Relaxed surfaces of NbTi3C4 (I4/mmm)

Miller indices refer to the conventional cell with roughly a = 4.4 Å, c = 8.7 Å. A slab's termination, or an adsorbate's site, needn't be the most stable one. Unless it was free, the lattice is the bulk crystal's, which may come from another functional.

A (001) slab (12 C, 3 Nb and 9 Ti atoms), relaxed in r2SCAN with the first 8 atoms held:
24
Lattice="4.3729 0 0 0 4.3729 0 0 0 25.7121" pbc="T T F"
Ti 0 0 11.756
C 2.186 0 11.756
C 0 2.186 11.756
Nb 2.186 2.186 11.756
C 0 0 13.921
Ti 2.186 0 13.938
Ti 0 2.186 13.938
C 2.186 2.186 13.956
C 2.186 0 7.364
C 0 2.186 7.364
Nb 0 0 7.495
Ti 2.186 2.186 7.501
C 0 0 9.547
C 2.186 2.186 9.539
Ti 2.186 0 9.614
Ti 0 2.186 9.614
Nb 0 0 16.096
C 2.186 0 16.138
C 0 2.186 16.138
Ti 2.186 2.186 16.094
Ti 2.186 0 18.217
Ti 0 2.186 18.217
C 0 0 18.32
C 2.186 2.186 18.311
